Relaxed crystal structures

In2TeS5 (P-3m1), relaxed in r2SCAN+rVV10:
{"group": "P-3m1", "cell": {"a": 3.869, "c": 17.247}, "sites": [["In", "2c", 0, 0, 0.3649], ["Te", "1a", 0, 0, 0], ["S", "1b", 0, 0, 0.5], ["S", "2d", "1/3", "2/3", 0.0875], ["S", "2d", "1/3", "2/3", 0.2994]]}

In2TeS5 (P3m1), relaxed in r2SCAN+rVV10:
{"group": "P3m1", "cell": {"a": 3.848, "c": 15.2}, "sites": [["S", "1a", 0, 0, 0], ["In", "1b", "1/3", "2/3", 0.0745], ["S", "1b", "1/3", "2/3", 0.2323], ["In", "1c", "2/3", "1/3", 0.3377], ["S", "1a", 0, 0, 0.4187], ["S", "1b", "1/3", "2/3", 0.6085], ["Te", "1a", 0, 0, 0.7079], ["S", "1c", "2/3", "1/3", 0.8088]]}

In2TeS5 (P-1), relaxed in r2SCAN+rVV10:
{"group": "P-1", "cell": {"a": 6.406, "b": 10.533, "c": 7.962, "alpha": 55.69, "beta": 75.62, "gamma": 72.37}, "sites": [["In", "2i", 0.7754, 0.4504, -0.0038], ["In", "2i", 0.4005, 0.1908, 0.0029], ["Te", "2i", 0.6247, 0.8227, 0.4259], ["S", "2i", 0.317, 0.8981, 0.2458], ["S", "2i", 0.6948, 0.0831, 0.2448], ["S", "2i", 0.8796, 0.718, 0.2391], ["S", "2i", 0.0838, 0.294, 0.2113], ["S", "2i", 0.4708, 0.5352, 0.2101]]}

In2SnS5 (P-1), relaxed in r2SCAN+rVV10:
{"group": "P-1", "cell": {"a": 6.633, "b": 10.156, "c": 7.235, "alpha": 61.16, "beta": 66.26, "gamma": 69.22}, "sites": [["In", "2i", 0.8073, 0.4173, -0.022], ["In", "2i", 0.3527, 0.1552, 0.0781], ["Sn", "2i", 0.5614, 0.7473, 0.4875], ["S", "2i", 0.3057, 0.8783, 0.2556], ["S", "2i", 0.6449, 0.142, 0.2427], ["S", "2i", 0.8928, 0.7824, 0.181], ["S", "2i", 0.0494, 0.331, 0.2444], ["S", "2i", 0.4559, 0.5176, 0.2594]]}

In2TeS5 (I-4), relaxed in r2SCAN+rVV10:
{"group": "I-4", "cell": {"a": 17.194, "c": 10.631}, "sites": [["In", "8g", 0.4043, 0.1978, 0.0006], ["In", "8g", 0.087, 0.0464, 0.6197], ["In", "8g", 0.395, 0.9451, 0.1181], ["In", "8g", 0.3454, 0.8076, 0.8864], ["Te", "8g", 0.2494, 0.9959, 0.8774], ["Te", "8g", 0.1992, 0.8593, 0.1255], ["S", "8g", 0.9011, 0.9477, 0.3807], ["S", "8g", 0.1992, 0.8577, 0.873], ["S", "8g", 0.2482, 0.9971, 0.131], ["S", "8g", 0.351, 0.8046, 0.124], ["S", "8g", 0.3933, 0.9506, 0.8755], ["S", "8g", 0.2991, 0.1511, 0.8626], ["S", "8g", 0.3452, 0.3049, 0.1248], ["S", "8g", 0.453, 0.0897, 0.1331], ["S", "8g", 0.511, 0.2532, 0.8725], ["S", "8g", 0.9007, 0.9448, 0.8637]]}

In2TeS5 (P3m1), relaxed in r2SCAN+rVV10:
{"group": "P3m1", "cell": {"a": 7.598, "c": 30.513}, "sites": [["S", "1a", 0, 0, 0], ["S", "3d", 0.5015, 0.4985, 0.0026], ["Te", "3d", 0.1683, 0.8317, 0.051], ["In", "1c", "2/3", "1/3", 0.0492], ["S", "1b", "1/3", "2/3", 0.1022], ["S", "3d", 0.8338, 0.1662, 0.1023], ["In", "1a", 0, 0, 0.1577], ["S", "1c", "2/3", "1/3", 0.2063], ["S", "3d", 0.1647, 0.8353, 0.2027], ["In", "3d", 0.8349, 0.1651, 0.2453], ["S", "1a", 0, 0, 0.2988], ["S", "3d", 0.5097, 0.4903, 0.3033], ["In", "1b", "1/3", "2/3", 0.3308], ["In", "1c", "2/3", "1/3", 0.3532], ["In", "1a", 0, 0, 0.3777], ["S", "1b", "1/3", "2/3", 0.4151], ["S", "3d", 0.8237, 0.1763, 0.4086], ["In", "3d", 0.5044, 0.4956, 0.4615], ["S", "1c", "2/3", "1/3", 0.5059], ["S", "3d", 0.1768, 0.8232, 0.5096], ["In", "1a", 0, 0, 0.5411], ["In", "1b", "1/3", "2/3", 0.5685], ["S", "1a", 0, 0, 0.6205], ["S", "3d", 0.4951, 0.5049, 0.6128], ["In", "3d", 0.1762, 0.8238, 0.6655], ["Te", "1c", "2/3", "1/3", 0.6729], ["S", "1b", "1/3", "2/3", 0.7136], ["S", "3d", 0.8305, 0.1695, 0.7128], ["S", "1a", 0, 0, 0.8043], ["S", "3d", 0.494, 0.506, 0.8079], ["Te", "1c", "2/3", "1/3", 0.8669], ["Te", "3d", 0.1706, 0.8294, 0.8552], ["S", "1b", "1/3", "2/3", 0.9064], ["S", "3d", 0.8276, 0.1724, 0.9104]]}

In2TeS5 (P1), relaxed in r2SCAN+rVV10:
{"group": "P1", "cell": {"a": 4.542, "b": 4.055, "c": 11.316, "alpha": 80.02, "beta": 96.5, "gamma": 92.6}, "sites": [["In", "1a", 0.024, 0.961, 0.105], ["In", "1a", 0.4531, 0.5858, 0.867], ["Te", "1a", 0.0964, 0.2068, 0.4174], ["S", "1a", 0.3454, 0.4866, 0.0843], ["S", "1a", 0.7914, 0.082, 0.8888], ["S", "1a", 0.7837, 0.8639, 0.2886], ["S", "1a", 0.3907, 0.7671, 0.5494], ["S", "1a", 0.1347, 0.534, 0.6837]]}

In2TeS5 (Cm), relaxed in r2SCAN+rVV10:
{"group": "Cm", "cell": {"a": 13.139, "b": 7.668, "c": 30.753, "beta": 90.04}, "sites": [["S", "2a", 0.0052, 0, -0.0008], ["S", "2a", 0.5, 0, 0], ["S", "4b", 0.7515, 0.767, -0.0037], ["Te", "2a", 0.6698, 0, 0.0372], ["Te", "2a", 0.1541, 0, 0.0485], ["In", "4b", 0.9174, 0.242, 0.0473], ["S", "2a", 0.3468, 0, 0.0944], ["S", "2a", 0.844, 0, 0.097], ["S", "4b", 0.5843, 0.2679, 0.0978], ["In", "2a", -0.003, 0, 0.1506], ["In", "2a", 0.3351, 0, 0.1747], ["S", "2a", 0.6688, 0, 0.2124], ["S", "2a", 0.1579, 0, 0.2015], ["S", "4b", 0.923, 0.2364, 0.202], ["In", "2a", 0.8331, 0, 0.2569], ["In", "4b", 0.5866, 0.2475, 0.2562], ["S", "2a", 0.0025, 0, 0.296], ["S", "2a", 0.5093, 0, 0.3053], ["S", "4b", 0.7478, 0.7621, 0.306], ["In", "2a", 0.3346, 0, 0.3369], ["In", "2a", 0.6664, 0, 0.3648], ["S", "2a", 0.3318, 0, 0.4163], ["S", "2a", 0.8315, 0, 0.4079], ["S", "4b", 0.5831, 0.2464, 0.4074], ["In", "2a", 0.5134, 0, 0.455], ["In", "4b", 0.7417, 0.7725, 0.4555], ["S", "2a", 0.6655, 0, 0.5073], ["S", "2a", 0.1781, 0, 0.5068], ["S", "4b", 0.91, 0.2668, 0.5066], ["In", "2a", -0.0011, 0, 0.5316], ["In", "2a", 0.3362, 0, 0.5579], ["S", "2a", -0.0123, 0, 0.6131], ["S", "2a", 0.4896, 0, 0.6113], ["S", "4b", 0.7486, 0.7329, 0.6109], ["Te", "2a", 0.6626, 0, 0.6708], ["Te", "2a", 0.1794, 0, 0.6598], ["In", "4b", 0.9161, 0.2569, 0.6604], ["S", "2a", 0.3303, 0, 0.7086], ["S", "2a", 0.8314, 0, 0.7085], ["S", "4b", 0.581, 0.2344, 0.7118], ["S", "2a", -0.0094, 0, 0.8036], ["S", "2a", 0.5118, 0, 0.8054], ["S", "4b", 0.7551, 0.7365, 0.8049], ["Te", "2a", 0.6557, 0, 0.8574], ["Te", "2a", 0.1867, 0, 0.8522], ["Te", "4b", 0.9219, 0.238, 0.8552], ["S", "2a", 0.33, 0, 0.9055], ["S", "2a", 0.853, 0, 0.9064], ["S", "4b", 0.585, 0.2369, 0.9051]]}

In2TeS5 (P-1), relaxed in r2SCAN+rVV10:
{"group": "P-1", "cell": {"a": 6.524, "b": 7.789, "c": 15.264, "alpha": 89.46, "beta": 90.61, "gamma": 90.93}, "sites": [["S", "2i", 0.914, 0.8689, 0.0976], ["S", "2i", 0.9195, 0.3713, 0.0956], ["S", "2i", 0.4107, 0.1406, 0.0917], ["S", "2i", 0.4123, 0.6036, 0.0941], ["Te", "2i", 0.2141, 0.8705, 0.2008], ["Te", "2i", 0.2492, 0.3689, 0.1744], ["In", "2i", 0.7456, 0.1118, 0.1902], ["In", "2i", 0.7445, 0.6221, 0.1924], ["S", "2i", 0.0746, 0.0963, 0.2936], ["S", "2i", 0.0745, 0.6402, 0.2974], ["S", "2i", 0.5992, 0.8639, 0.2928], ["S", "2i", 0.621, 0.3602, 0.2863], ["In", "2i", 0.8884, 0.8569, 0.41], ["In", "2i", 0.6148, 0.3408, 0.4464], ["S", "2i", 0.7587, 0.0872, 0.5145], ["S", "2i", 0.7527, 0.613, 0.5118]]}

In2TeS5 (P-1), relaxed in r2SCAN+rVV10:
{"group": "P-1", "cell": {"a": 6.609, "b": 7.579, "c": 15.233, "alpha": 88.37, "beta": 89.79, "gamma": 91.5}, "sites": [["S", "2i", 0.9333, 0.8702, 0.0934], ["S", "2i", 0.9048, 0.3724, 0.098], ["S", "2i", 0.4103, 0.1152, 0.0963], ["S", "2i", 0.4003, 0.6239, 0.0962], ["Te", "2i", 0.2406, 0.8704, 0.1874], ["Te", "2i", 0.7542, 0.6136, 0.1951], ["In", "2i", 0.7467, 0.1108, 0.19], ["In", "2i", 0.2346, 0.3628, 0.1849], ["S", "2i", 0.0625, 0.1161, 0.2894], ["S", "2i", 0.0569, 0.6047, 0.2984], ["S", "2i", 0.601, 0.8656, 0.2992], ["S", "2i", 0.564, 0.3518, 0.2855], ["In", "2i", 0.9051, 0.8561, 0.4069], ["In", "2i", 0.6032, 0.3333, 0.4475], ["S", "2i", 0.7567, 0.078, 0.5159], ["S", "2i", 0.7544, 0.6067, 0.5094]]}

In2SnS5 (P-1), relaxed in r2SCAN+rVV10:
{"group": "P-1", "cell": {"a": 6.457, "b": 7.529, "c": 15.253, "alpha": 88.88, "beta": 89.72, "gamma": 90.88}, "sites": [["S", "2i", 0.9234, 0.8617, 0.0926], ["S", "2i", 0.9101, 0.3813, 0.0997], ["S", "2i", 0.4103, 0.11, 0.0986], ["S", "2i", 0.4181, 0.6264, 0.1033], ["Sn", "2i", 0.2388, 0.869, 0.1897], ["Sn", "2i", 0.7537, 0.6234, 0.1893], ["In", "2i", 0.7534, 0.1098, 0.1833], ["In", "2i", 0.2456, 0.3596, 0.1851], ["S", "2i", 0.0768, 0.1021, 0.2886], ["S", "2i", 0.0726, 0.6293, 0.2926], ["S", "2i", 0.5926, 0.8542, 0.2903], ["S", "2i", 0.5836, 0.3594, 0.2835], ["In", "2i", 0.9043, 0.8548, 0.4071], ["In", "2i", 0.6006, 0.3343, 0.4441], ["S", "2i", 0.7497, 0.0767, 0.5148], ["S", "2i", 0.7624, 0.6043, 0.5089]]}

In2SnS5 (Cm), relaxed in r2SCAN+rVV10:
{"group": "Cm", "cell": {"a": 12.958, "b": 7.481, "c": 30.722, "beta": 90.34}, "sites": [["S", "2a", 0.0066, 0, -0.0049], ["S", "2a", 0.5052, 0, -0.0008], ["S", "4b", 0.7471, 0.7504, -0.0008], ["Sn", "2a", 0.6676, 0, 0.0431], ["Sn", "2a", 0.1632, 0, 0.0432], ["In", "4b", 0.9214, 0.2423, 0.0412], ["S", "2a", 0.3348, 0, 0.0901], ["S", "2a", 0.8398, 0, 0.0928], ["S", "4b", 0.5867, 0.2602, 0.0945], ["In", "2a", -0.003, 0, 0.1478], ["In", "2a", 0.3291, 0, 0.1698], ["S", "2a", 0.6645, 0, 0.2102], ["S", "2a", 0.1546, 0, 0.2003], ["S", "4b", 0.9194, 0.2369, 0.1996], ["In", "2a", 0.8306, 0, 0.2544], ["In", "4b", 0.5824, 0.2475, 0.2549], ["S", "2a", -0.0012, 0, 0.296], ["S", "2a", 0.5079, 0, 0.3059], ["S", "4b", 0.7452, 0.763, 0.3057], ["In", "2a", 0.3329, 0, 0.3376], ["In", "2a", 0.6673, 0, 0.3645], ["S", "2a", 0.3348, 0, 0.4172], ["S", "2a", 0.8353, 0, 0.4086], ["S", "4b", 0.5844, 0.2506, 0.4087], ["In", "2a", 0.5158, 0, 0.4574], ["In", "4b", 0.7452, 0.7712, 0.4572], ["S", "2a", 0.6694, 0, 0.5096], ["S", "2a", 0.1816, 0, 0.5091], ["S", "4b", 0.9138, 0.2659, 0.5095], ["In", "2a", 0.0049, 0, 0.5377], ["In", "2a", 0.3376, 0, 0.5608], ["S", "2a", -0.001, 0, 0.6183], ["S", "2a", 0.4942, 0, 0.6168], ["S", "4b", 0.7469, 0.7398, 0.615], ["Sn", "2a", 0.6659, 0, 0.6655], ["Sn", "2a", 0.17, 0, 0.6658], ["In", "4b", 0.9122, 0.2571, 0.6678], ["S", "2a", 0.3269, 0, 0.714], ["S", "2a", 0.8278, 0, 0.7098], ["S", "4b", 0.5866, 0.2487, 0.7098], ["S", "2a", -0.0007, 0, 0.8071], ["S", "2a", 0.4991, 0, 0.8074], ["S", "4b", 0.7497, 0.7503, 0.8078], ["Sn", "2a", 0.6668, 0, 0.8543], ["Sn", "2a", 0.1668, 0, 0.8542], ["Sn", "4b", 0.9168, 0.25, 0.8543], ["S", "2a", 0.3342, 0, 0.9014], ["S", "2a", 0.8346, 0, 0.9012], ["S", "4b", 0.5838, 0.2499, 0.9008]]}

In2TeS5 (P21/c), relaxed in r2SCAN+rVV10:
{"group": "P2_1/c", "cell": {"a": 7.802, "b": 6.516, "c": 30.612, "beta": 91.08}, "sites": [["S", "4e", 0.8781, 0.0778, 0.0487], ["S", "4e", 0.3783, 0.0858, 0.0479], ["S", "4e", 0.1498, 0.574, 0.0469], ["S", "4e", 0.6099, 0.5751, 0.0479], ["Te", "4e", 0.8816, 0.3773, 0.1007], ["Te", "4e", 0.3821, 0.412, 0.0883], ["In", "4e", 0.1268, 0.9072, 0.0949], ["In", "4e", 0.6385, 0.9077, 0.0958], ["S", "4e", 0.1129, 0.2325, 0.1481], ["S", "4e", 0.6594, 0.2322, 0.1477], ["S", "4e", 0.8881, 0.7577, 0.1459], ["S", "4e", 0.3863, 0.7835, 0.1429], ["In", "4e", 0.9059, 0.0409, 0.2053], ["In", "4e", 0.3927, 0.7702, 0.2226], ["S", "4e", 0.1349, 0.9028, 0.2579], ["S", "4e", 0.6592, 0.9068, 0.2551]]}

In2TeS5 (P-1), relaxed in r2SCAN+rVV10:
{"group": "P-1", "cell": {"a": 6.5, "b": 7.58, "c": 16.22, "alpha": 76.83, "beta": 80.9, "gamma": 89.99}, "sites": [["In", "2i", 0.0553, 0.0768, 0.0964], ["In", "2i", 0.1715, 0.728, 0.2927], ["In", "2i", 0.2523, 0.3783, 0.4939], ["In", "2i", 0.2617, 0.8785, 0.4958], ["Te", "2i", 0.0432, 0.6031, 0.0924], ["Te", "2i", 0.1705, 0.24, 0.2764], ["S", "2i", 0.0398, 0.0921, 0.5926], ["S", "2i", 0.0471, 0.5633, 0.5983], ["S", "2i", 0.1248, 0.2223, 0.8016], ["S", "2i", 0.1306, 0.7403, 0.7961], ["S", "2i", 0.2462, 0.3624, 0.9878], ["S", "2i", 0.245, 0.8734, 0.9989], ["S", "2i", 0.3573, 0.035, 0.1953], ["S", "2i", 0.3726, 0.5158, 0.2035], ["S", "2i", 0.4441, 0.6725, 0.403], ["S", "2i", 0.46, 0.1734, 0.4074]]}

In2TeS5 (P-1), relaxed in HSE06+D3:
{"group": "P-1", "cell": {"a": 6.423, "b": 7.748, "c": 15.092, "alpha": 89.3, "beta": 82.64, "gamma": 91}, "sites": [["S", "2i", 0.0474, 0.874, 0.0944], ["S", "2i", 0.0565, 0.3755, 0.0925], ["S", "2i", 0.5411, 0.1471, 0.09], ["S", "2i", 0.5473, 0.605, 0.0927], ["Te", "2i", 0.3139, 0.8746, 0.199], ["Te", "2i", 0.3571, 0.3721, 0.1743], ["In", "2i", 0.8468, 0.1147, 0.1877], ["In", "2i", 0.846, 0.6256, 0.1907], ["S", "2i", 0.1451, 0.097, 0.2923], ["S", "2i", 0.1439, 0.6442, 0.2961], ["S", "2i", 0.6664, 0.866, 0.2923], ["S", "2i", 0.6979, 0.3619, 0.2857], ["In", "2i", 0.916, 0.8562, 0.4107], ["In", "2i", 0.6342, 0.3408, 0.4471], ["S", "2i", 0.7506, 0.0854, 0.5165], ["S", "2i", 0.7509, 0.6116, 0.5145]]}

In2TeS5 (P-1), relaxed in HSE06+D3:
{"group": "P-1", "cell": {"a": 6.376, "b": 7.494, "c": 16.024, "alpha": 76.84, "beta": 79.98, "gamma": 89.98}, "sites": [["In", "2i", 0.0551, 0.0791, 0.0966], ["In", "2i", 0.1762, 0.7287, 0.292], ["In", "2i", 0.254, 0.3795, 0.4917], ["In", "2i", 0.2643, 0.8794, 0.4937], ["Te", "2i", 0.0415, 0.6044, 0.0931], ["Te", "2i", 0.1733, 0.2398, 0.2766], ["S", "2i", 0.0393, 0.0927, 0.5929], ["S", "2i", 0.0476, 0.5629, 0.5988], ["S", "2i", 0.1268, 0.2232, 0.8003], ["S", "2i", 0.133, 0.7432, 0.7927], ["S", "2i", 0.2495, 0.363, 0.9854], ["S", "2i", 0.2477, 0.8726, 0.9982], ["S", "2i", 0.3631, 0.0371, 0.1931], ["S", "2i", 0.3786, 0.5159, 0.2021], ["S", "2i", 0.4525, 0.6736, 0.4002], ["S", "2i", 0.4678, 0.1746, 0.4051]]}
